Relaxed structures: I-4 ZnGa2Se4(100) on Fd-3m Ge(100)

1 cell of ZnGa2Se4(100) on 4 of Ge(100), with [010] along [001]; the film is strained by +4.0% and +2.3% in the plane and −3.2% along its normal. The learned potential PET-MAD placed the film on the substrate, for up to three pairs of terminations. DFT then relaxed up to 6 Å on each side of the interface, with the rest of the substrate held and the rest of the film rigid, and the same atoms of each slab alone.

The strained slab of I-4 ZnGa2Se4(100) alone (14 Ga, 28 Se and 7 Zn atoms), relaxed in r2SCAN+rVV10:
49
Lattice="4.0008 4.0008 0 -8.0016 8.0016 0 0 0 33.6" pbc="T T F"
Se -0.862 1.96 7.228
Se -4.766 10.022 7.35
Ga 3.164 4.073 8.562
Zn -0.691 3.399 9.034
Ga -4.927 8.589 9.133
Se -2.885 4.003 9.998
Se -2.766 7.93 9.957
Se 1.302 3.964 10.226
Se -6.911 8.024 10.219
Ga -2.807 5.971 11.428
Ga 1.131 6.028 11.442
Zn -2.724 9.927 11.466
Se -0.772 1.986 12.693
Se -4.876 9.992 12.714
Se -0.837 6.107 12.848
Se -4.746 5.914 12.892
Zn -0.792 3.987 14.12
Ga 3.196 4.001 14.109
Ga -4.817 8.018 14.114
Se -2.908 4.001 15.39
Se -2.736 7.981 15.364
Se 1.224 3.938 15.544
Se -6.809 8.088 15.511
Ga -2.805 6.002 16.788
Ga 1.184 6.018 16.793
Zn -2.792 9.988 16.798
Se -0.735 1.98 18.042
Se -4.908 10.003 18.069
Se -4.777 5.938 18.222
Se -0.807 6.088 18.189
Zn -0.792 3.987 19.476
Ga 3.196 4.001 19.466
Ga -4.817 8.018 19.471
Se -2.908 4.001 20.747
Se -2.736 7.981 20.721
Se 1.213 3.956 20.897
Se -6.801 8.078 20.87
Ga -2.781 6.002 22.15
Ga 1.174 6.045 22.163
Zn -2.745 9.95 22.15
Se -0.77 1.898 23.386
Se -4.843 10.102 23.391
Se -4.741 5.951 23.639
Se -0.812 6.079 23.59
Ga -5.384 8.105 24.487
Zn -0.214 3.902 24.574
Ga 3.127 4.029 25.041
Se -6.821 7.959 26.273
Se 1.23 4.05 26.377
